Relaxed structures from a DFT study of octafluorocyclobutane adsorbed on β-Si3N4(0001) with 6.0 F and 6.0 NH per nm²

They can include metastable forms and reference structures, such as a clean host or a free molecule. Learned potentials proposed many of the starting structures, and made any amorphous part.

A slab (C4F17H27N60Si45), relaxed in r2SCAN+rVV10 with the first 60 atoms held:
153
Lattice="13.1581 0 0 -6.5791 11.3953 0 0 0 29" pbc="T T F"
H 10.907 0.976 5
H 6.859 1.361 5
H 1.971 1.461 5
H 4.328 4.775 5
H 0.28 5.159 5
H 8.55 5.26 5
H -2.251 8.573 5
H 6.859 8.957 5
H 1.971 9.058 5
H 4.546 1.866 5.36
H -0.657 2.727 5.36
H 9.268 3.005 5.359
H -2.033 5.664 5.36
H 5.922 6.525 5.36
H 2.689 6.803 5.359
H 4.546 9.463 5.36
H -0.657 10.323 5.36
H -3.89 10.602 5.359
N 8.772 0 6.197
Si 10.487 0.212 6.197
Si 7.731 1.379 6.197
Si 1.52 2.207 6.197
N -0.203 2.392 6.197
N 4.609 2.426 6.197
N 8.752 2.779 6.197
N 2.193 3.798 6.197
Si 3.908 4.011 6.197
Si 1.152 5.177 6.197
Si 8.099 6.006 6.197
N -1.97 6.225 6.197
N 6.376 6.191 6.197
N 2.173 6.577 6.197
N -4.386 7.597 6.197
Si -2.672 7.809 6.197
Si 7.731 8.975 6.197
Si 1.52 9.804 6.197
N -0.203 9.989 6.197
N 4.609 10.023 6.197
N -4.406 10.375 6.197
N 4.386 0 7.649
N 10.985 1.02 7.649
N 1.97 1.372 7.649
N 6.782 1.406 7.649
Si 5.059 1.591 7.649
Si -1.152 2.42 7.649
Si 9.251 3.586 7.649
N -2.193 3.799 7.649
N 4.406 4.818 7.649
N 0.203 5.205 7.649
N 8.549 5.171 7.649
Si -1.52 5.389 7.649
Si 5.427 6.218 7.649
Si 2.672 7.384 7.649
N 4.386 7.597 7.649
N -2.173 8.617 7.649
N 1.97 8.969 7.649
N 6.782 9.003 7.649
Si 5.059 9.188 7.649
Si -1.152 10.017 7.649
Si -3.908 11.183 7.649
N 8.772 0 9.104
Si 10.488 0.202 9.092
Si 7.738 1.385 9.092
Si 1.51 2.211 9.093
N -0.218 2.386 9.104
N 4.621 2.417 9.103
N 8.755 2.794 9.104
N 2.193 3.798 9.104
Si 3.909 4.001 9.093
Si 1.16 5.184 9.092
Si 8.089 6.01 9.092
N -1.958 6.215 9.104
N 6.361 6.185 9.104
N 2.176 6.592 9.104
N -4.386 7.597 9.104
Si -2.67 7.8 9.093
Si 7.738 8.982 9.092
Si 1.51 9.807 9.092
N -0.218 9.982 9.103
N 4.621 10.013 9.104
N -4.405 10.391 9.103
N 10.949 1.028 10.536
N 1.995 1.399 10.539
N 6.793 1.371 10.537
N 4.368 4.83 10.535
N 0.214 5.169 10.536
N 8.575 5.197 10.536
N -2.209 8.625 10.539
N 1.997 8.995 10.536
N 6.79 8.964 10.534
Si 5.076 1.589 10.569
Si -1.163 2.406 10.569
Si 9.245 3.603 10.569
Si -1.502 5.386 10.569
Si 5.417 6.205 10.57
Si 2.665 7.4 10.57
Si 5.075 9.185 10.57
Si -1.162 10.004 10.57
Si -3.914 11.198 10.568
N 4.386 0 10.666
N -2.193 3.798 10.669
N 4.386 7.597 10.673
N -0.143 2.355 11.944
N 4.613 2.502 11.941
N 8.691 2.744 11.943
N 6.439 6.151 11.945
N -1.968 6.295 11.944
N 2.107 6.543 11.945
N -0.139 9.949 11.941
N 4.613 10.098 11.945
N -4.477 10.34 11.938
Si 10.464 0.23 11.981
Si 7.729 1.352 11.981
Si 1.543 2.22 11.982
Si 3.886 4.029 11.98
Si 1.147 5.149 11.981
Si 8.126 6.016 11.981
Si -2.693 7.823 11.982
Si 7.725 8.946 11.978
Si 1.546 9.815 11.98
N 8.772 0 12.134
N 2.193 3.798 12.135
N -4.386 7.597 12.134
H 4.644 1.984 12.809
H -0.61 2.592 12.81
H 9.127 3.032 12.81
H -1.938 5.772 12.811
H 5.972 6.388 12.811
H 2.546 6.828 12.812
H 4.638 9.574 12.811
H -0.599 10.204 12.806
H -4.036 10.622 12.803
F 10.925 1.072 13.255
F 6.779 1.342 13.262
F 2.024 1.405 13.27
F 4.345 4.87 13.255
F 0.188 5.125 13.255
F 8.625 5.197 13.255
F -2.229 8.646 13.27
F 6.768 8.923 13.254
F 2.045 8.996 13.255
F -2.203 11.391 13.815
C -2.507 11.226 15.117
F 4.366 2.262 15.167
F -0.276 10.221 15.183
F -3.662 10.575 15.231
C 4.182 1.174 15.922
C -1.303 10.632 15.931
F 6.594 1.259 16.234
C 5.484 0.635 16.629
F 3.166 1.361 16.765
F -1.672 9.672 16.78
F 5.418 0.604 17.96

A slab (C4F17H27N60Si45), relaxed in r2SCAN+rVV10 with the first 60 atoms held:
153
Lattice="13.1581 0 0 -6.5791 11.3953 0 0 0 29" pbc="T T F"
H 10.907 0.976 5
H 6.859 1.361 5
H 1.971 1.461 5
H 4.328 4.775 5
H 0.28 5.159 5
H 8.55 5.26 5
H -2.251 8.573 5
H 6.859 8.957 5
H 1.971 9.058 5
H 4.546 1.866 5.36
H -0.657 2.727 5.36
H 9.268 3.005 5.359
H -2.033 5.664 5.36
H 5.922 6.525 5.36
H 2.689 6.803 5.359
H 4.546 9.463 5.36
H -0.657 10.323 5.36
H -3.89 10.602 5.359
N 8.772 0 6.197
Si 10.487 0.212 6.197
Si 7.731 1.379 6.197
Si 1.52 2.207 6.197
N -0.203 2.392 6.197
N 4.609 2.426 6.197
N 8.752 2.779 6.197
N 2.193 3.798 6.197
Si 3.908 4.011 6.197
Si 1.152 5.177 6.197
Si 8.099 6.006 6.197
N -1.97 6.225 6.197
N 6.376 6.191 6.197
N 2.173 6.577 6.197
N -4.386 7.597 6.197
Si -2.672 7.809 6.197
Si 7.731 8.975 6.197
Si 1.52 9.804 6.197
N -0.203 9.989 6.197
N 4.609 10.023 6.197
N -4.406 10.375 6.197
N 4.386 0 7.649
N 10.985 1.02 7.649
N 1.97 1.372 7.649
N 6.782 1.406 7.649
Si 5.059 1.591 7.649
Si -1.152 2.42 7.649
Si 9.251 3.586 7.649
N -2.193 3.799 7.649
N 4.406 4.818 7.649
N 0.203 5.205 7.649
N 8.549 5.171 7.649
Si -1.52 5.389 7.649
Si 5.427 6.218 7.649
Si 2.672 7.384 7.649
N 4.386 7.597 7.649
N -2.173 8.617 7.649
N 1.97 8.969 7.649
N 6.782 9.003 7.649
Si 5.059 9.188 7.649
Si -1.152 10.017 7.649
Si -3.908 11.183 7.649
N 8.772 0 9.104
Si 10.488 0.202 9.092
Si 7.738 1.385 9.093
Si 1.51 2.21 9.094
N -0.218 2.386 9.104
N 4.622 2.417 9.103
N 8.754 2.794 9.104
N 2.193 3.798 9.104
Si 3.909 4.001 9.092
Si 1.16 5.184 9.092
Si 8.089 6.01 9.092
N -1.958 6.215 9.104
N 6.361 6.185 9.104
N 2.176 6.592 9.104
N -4.386 7.597 9.104
Si -2.67 7.8 9.093
Si 7.738 8.982 9.093
Si 1.51 9.807 9.093
N -0.218 9.983 9.104
N 4.621 10.013 9.104
N -4.405 10.392 9.104
N 10.949 1.028 10.537
N 1.994 1.399 10.54
N 6.793 1.371 10.539
N 4.368 4.83 10.535
N 0.214 5.169 10.536
N 8.574 5.197 10.536
N -2.209 8.625 10.538
N 1.998 8.996 10.536
N 6.792 8.967 10.536
Si 5.076 1.589 10.569
Si -1.163 2.406 10.569
Si 9.244 3.603 10.569
Si -1.503 5.386 10.569
Si 5.417 6.206 10.57
Si 2.665 7.4 10.571
Si 5.076 9.186 10.571
Si -1.162 10.003 10.57
Si -3.914 11.198 10.57
N 4.386 0 10.667
N -2.193 3.798 10.67
N 4.386 7.597 10.674
N -0.144 2.355 11.945
N 4.614 2.506 11.939
N 8.69 2.745 11.944
N 6.438 6.15 11.945
N -1.969 6.295 11.944
N 2.107 6.543 11.945
N -0.14 9.947 11.941
N 4.613 10.098 11.946
N -4.472 10.34 11.942
Si 10.464 0.23 11.982
Si 7.729 1.352 11.983
Si 1.542 2.219 11.983
Si 3.885 4.031 11.979
Si 1.147 5.149 11.981
Si 8.125 6.016 11.981
Si -2.693 7.824 11.981
Si 7.727 8.948 11.981
Si 1.545 9.814 11.981
N 8.772 0 12.136
N 2.192 3.798 12.135
N -4.386 7.597 12.135
H 4.638 1.983 12.804
H -0.611 2.591 12.811
H 9.127 3.032 12.811
H -1.938 5.774 12.811
H 5.972 6.389 12.812
H 2.545 6.829 12.812
H 4.64 9.575 12.812
H -0.604 10.181 12.81
H -4.021 10.611 12.807
F 10.924 1.072 13.256
F 6.783 1.343 13.27
F 2.024 1.405 13.27
F 4.344 4.87 13.255
F 0.188 5.127 13.255
F 8.624 5.196 13.255
F -2.227 8.651 13.262
F 6.769 8.925 13.256
F 2.044 8.995 13.256
F 4.387 0 13.821
C 4.404 0.364 15.119
F 4.422 1.69 15.215
F -4.173 10.346 15.21
F -0.211 10.295 15.178
C -3.289 11.025 15.946
C -1.066 10.997 15.927
F -2.202 8.87 16.235
C -2.183 10.141 16.637
F 2.659 0.44 16.799
F 6.178 0.396 16.768
F -2.17 10.207 17.969

A slab (C4F17H27N60Si45), relaxed in r2SCAN+rVV10 with the first 60 atoms held:
153
Lattice="13.1581 0 0 -6.5791 11.3953 0 0 0 29" pbc="T T F"
H 10.907 0.976 5
H 6.859 1.361 5
H 1.971 1.461 5
H 4.328 4.775 5
H 0.28 5.159 5
H 8.55 5.26 5
H -2.251 8.573 5
H 6.859 8.957 5
H 1.971 9.058 5
H 4.546 1.866 5.36
H -0.657 2.727 5.36
H 9.268 3.005 5.359
H -2.033 5.664 5.36
H 5.922 6.525 5.36
H 2.689 6.803 5.359
H 4.546 9.463 5.36
H -0.657 10.323 5.36
H -3.89 10.602 5.359
N 8.772 0 6.197
Si 10.487 0.212 6.197
Si 7.731 1.379 6.197
Si 1.52 2.207 6.197
N -0.203 2.392 6.197
N 4.609 2.426 6.197
N 8.752 2.779 6.197
N 2.193 3.798 6.197
Si 3.908 4.011 6.197
Si 1.152 5.177 6.197
Si 8.099 6.006 6.197
N -1.97 6.225 6.197
N 6.376 6.191 6.197
N 2.173 6.577 6.197
N -4.386 7.597 6.197
Si -2.672 7.809 6.197
Si 7.731 8.975 6.197
Si 1.52 9.804 6.197
N -0.203 9.989 6.197
N 4.609 10.023 6.197
N -4.406 10.375 6.197
N 4.386 0 7.649
N 10.985 1.02 7.649
N 1.97 1.372 7.649
N 6.782 1.406 7.649
Si 5.059 1.591 7.649
Si -1.152 2.42 7.649
Si 9.251 3.586 7.649
N -2.193 3.799 7.649
N 4.406 4.818 7.649
N 0.203 5.205 7.649
N 8.549 5.171 7.649
Si -1.52 5.389 7.649
Si 5.427 6.218 7.649
Si 2.672 7.384 7.649
N 4.386 7.597 7.649
N -2.173 8.617 7.649
N 1.97 8.969 7.649
N 6.782 9.003 7.649
Si 5.059 9.188 7.649
Si -1.152 10.017 7.649
Si -3.908 11.183 7.649
N 8.772 0 9.104
Si 10.488 0.202 9.092
Si 7.738 1.385 9.093
Si 1.51 2.211 9.093
N -0.218 2.386 9.104
N 4.622 2.417 9.104
N 8.755 2.794 9.104
N 2.193 3.798 9.104
Si 3.91 4.001 9.093
Si 1.16 5.184 9.092
Si 8.089 6.01 9.092
N -1.957 6.215 9.104
N 6.361 6.185 9.104
N 2.176 6.592 9.104
N -4.386 7.597 9.104
Si -2.669 7.8 9.094
Si 7.738 8.982 9.092
Si 1.51 9.807 9.093
N -0.218 9.982 9.104
N 4.621 10.013 9.104
N -4.405 10.391 9.103
N 10.949 1.028 10.536
N 1.995 1.399 10.539
N 6.793 1.371 10.538
N 4.369 4.829 10.536
N 0.214 5.169 10.536
N 8.575 5.197 10.536
N -2.209 8.625 10.54
N 1.997 8.995 10.536
N 6.791 8.964 10.535
Si 5.076 1.589 10.57
Si -1.163 2.406 10.569
Si 9.245 3.602 10.569
Si -1.502 5.386 10.569
Si 5.417 6.205 10.571
Si 2.665 7.4 10.571
Si 5.075 9.185 10.57
Si -1.162 10.004 10.57
Si -3.914 11.198 10.569
N 4.386 0 10.667
N -2.192 3.798 10.67
N 4.386 7.597 10.674
N -0.143 2.355 11.945
N 4.613 2.502 11.942
N 8.691 2.745 11.944
N 6.439 6.15 11.945
N -1.968 6.295 11.945
N 2.107 6.543 11.946
N -0.14 9.949 11.942
N 4.613 10.097 11.945
N -4.477 10.34 11.939
Si 10.464 0.23 11.982
Si 7.729 1.353 11.981
Si 1.544 2.219 11.983
Si 3.886 4.028 11.981
Si 1.148 5.149 11.982
Si 8.126 6.016 11.981
Si -2.693 7.823 11.983
Si 7.725 8.946 11.979
Si 1.546 9.814 11.981
N 8.772 0 12.135
N 2.193 3.798 12.136
N -4.386 7.596 12.135
H 4.643 1.983 12.81
H -0.61 2.59 12.811
H 9.127 3.032 12.811
H -1.938 5.772 12.811
H 5.972 6.387 12.812
H 2.546 6.828 12.812
H 4.639 9.574 12.812
H -0.6 10.204 12.806
H -4.037 10.622 12.804
F 10.925 1.072 13.255
F 6.78 1.342 13.262
F 2.025 1.405 13.27
F 4.346 4.869 13.256
F 0.188 5.126 13.256
F 8.624 5.196 13.255
F -2.229 8.646 13.27
F 6.768 8.924 13.255
F 2.045 8.996 13.256
F -2.19 11.391 13.821
C -2.505 11.215 15.119
F 4.371 2.25 15.192
F -0.286 10.18 15.191
F -3.665 10.572 15.218
C 4.19 1.155 15.936
C -1.311 10.606 15.936
F 6.603 1.222 16.231
C 5.491 0.605 16.635
F 3.176 1.334 16.784
F -1.696 9.651 16.784
F 5.435 0.574 17.966

A slab (C4F17H27N60Si45), relaxed in r2SCAN+rVV10 with the first 60 atoms held:
153
Lattice="13.1581 0 0 -6.5791 11.3953 0 0 0 29" pbc="T T F"
H 10.907 0.976 5
H 6.859 1.361 5
H 1.971 1.461 5
H 4.328 4.775 5
H 0.28 5.159 5
H 8.55 5.26 5
H -2.251 8.573 5
H 6.859 8.957 5
H 1.971 9.058 5
H 4.546 1.866 5.36
H -0.657 2.727 5.36
H 9.268 3.005 5.359
H -2.033 5.664 5.36
H 5.922 6.525 5.36
H 2.689 6.803 5.359
H 4.546 9.463 5.36
H -0.657 10.323 5.36
H -3.89 10.602 5.359
N 8.772 0 6.197
Si 10.487 0.212 6.197
Si 7.731 1.379 6.197
Si 1.52 2.207 6.197
N -0.203 2.392 6.197
N 4.609 2.426 6.197
N 8.752 2.779 6.197
N 2.193 3.798 6.197
Si 3.908 4.011 6.197
Si 1.152 5.177 6.197
Si 8.099 6.006 6.197
N -1.97 6.225 6.197
N 6.376 6.191 6.197
N 2.173 6.577 6.197
N -4.386 7.597 6.197
Si -2.672 7.809 6.197
Si 7.731 8.975 6.197
Si 1.52 9.804 6.197
N -0.203 9.989 6.197
N 4.609 10.023 6.197
N -4.406 10.375 6.197
N 4.386 0 7.649
N 10.985 1.02 7.649
N 1.97 1.372 7.649
N 6.782 1.406 7.649
Si 5.059 1.591 7.649
Si -1.152 2.42 7.649
Si 9.251 3.586 7.649
N -2.193 3.799 7.649
N 4.406 4.818 7.649
N 0.203 5.205 7.649
N 8.549 5.171 7.649
Si -1.52 5.389 7.649
Si 5.427 6.218 7.649
Si 2.672 7.384 7.649
N 4.386 7.597 7.649
N -2.173 8.617 7.649
N 1.97 8.969 7.649
N 6.782 9.003 7.649
Si 5.059 9.188 7.649
Si -1.152 10.017 7.649
Si -3.908 11.183 7.649
N 8.772 -0.001 9.104
Si 10.488 0.203 9.092
Si 7.739 1.385 9.092
Si 1.51 2.211 9.092
N -0.218 2.387 9.104
N 4.621 2.416 9.104
N 8.755 2.794 9.104
N 2.193 3.799 9.104
Si 3.909 4.001 9.093
Si 1.159 5.184 9.093
Si 8.089 6.009 9.093
N -1.958 6.215 9.104
N 6.361 6.184 9.103
N 2.175 6.593 9.103
N -4.386 7.597 9.104
Si -2.67 7.799 9.092
Si 7.738 8.982 9.093
Si 1.51 9.807 9.094
N -0.218 9.983 9.104
N 4.622 10.014 9.103
N -4.404 10.391 9.104
N 10.947 1.032 10.535
N 1.995 1.399 10.536
N 6.793 1.371 10.536
N 4.37 4.826 10.538
N 0.213 5.168 10.536
N 8.577 5.197 10.536
N -2.21 8.625 10.536
N 1.994 8.995 10.54
N 6.793 8.968 10.54
Si 5.076 1.587 10.569
Si -1.162 2.407 10.57
Si 9.244 3.602 10.57
Si -1.503 5.388 10.571
Si 5.417 6.205 10.57
Si 2.665 7.399 10.57
Si 5.076 9.186 10.569
Si -1.164 10.002 10.569
Si -3.914 11.199 10.569
N 4.385 -0.001 10.67
N -2.193 3.799 10.674
N 4.386 7.597 10.667
N -0.141 2.352 11.945
N 4.61 2.496 11.944
N 8.686 2.744 11.945
N 6.44 6.149 11.941
N -1.967 6.299 11.946
N 2.107 6.541 11.942
N -0.144 9.951 11.945
N 4.613 10.102 11.94
N -4.469 10.341 11.945
Si 10.464 0.232 11.979
Si 7.726 1.35 11.981
Si 1.546 2.217 11.982
Si 3.886 4.024 11.981
Si 1.147 5.149 11.981
Si 8.125 6.015 11.981
Si -2.694 7.827 11.982
Si 7.729 8.948 11.983
Si 1.542 9.815 11.983
N 8.771 -0.001 12.135
N 2.193 3.798 12.135
N -4.386 7.596 12.136
H 4.642 1.975 12.811
H -0.607 2.591 12.812
H 9.123 3.03 12.812
H -1.939 5.776 12.812
H 5.975 6.382 12.809
H 2.559 6.812 12.806
H 4.635 9.578 12.804
H -0.612 10.187 12.811
H -4.031 10.628 12.811
F 10.923 1.072 13.255
F 6.767 1.328 13.255
F 2.045 1.398 13.255
F 4.352 4.851 13.262
F 0.189 5.125 13.256
F 8.623 5.197 13.256
F -2.234 8.669 13.256
F 6.783 8.938 13.27
F 2.024 9.001 13.27
F 4.383 7.589 13.822
C 4.396 7.933 15.125
F 2.405 6.509 15.194
F 6.358 6.467 15.167
F 4.411 9.258 15.241
C 3.282 7.186 15.941
C 5.506 7.163 15.925
F 4.374 5.03 16.223
C 4.39 6.301 16.629
F 6.174 7.948 16.772
F 2.643 7.984 16.797
F 4.4 6.363 17.96
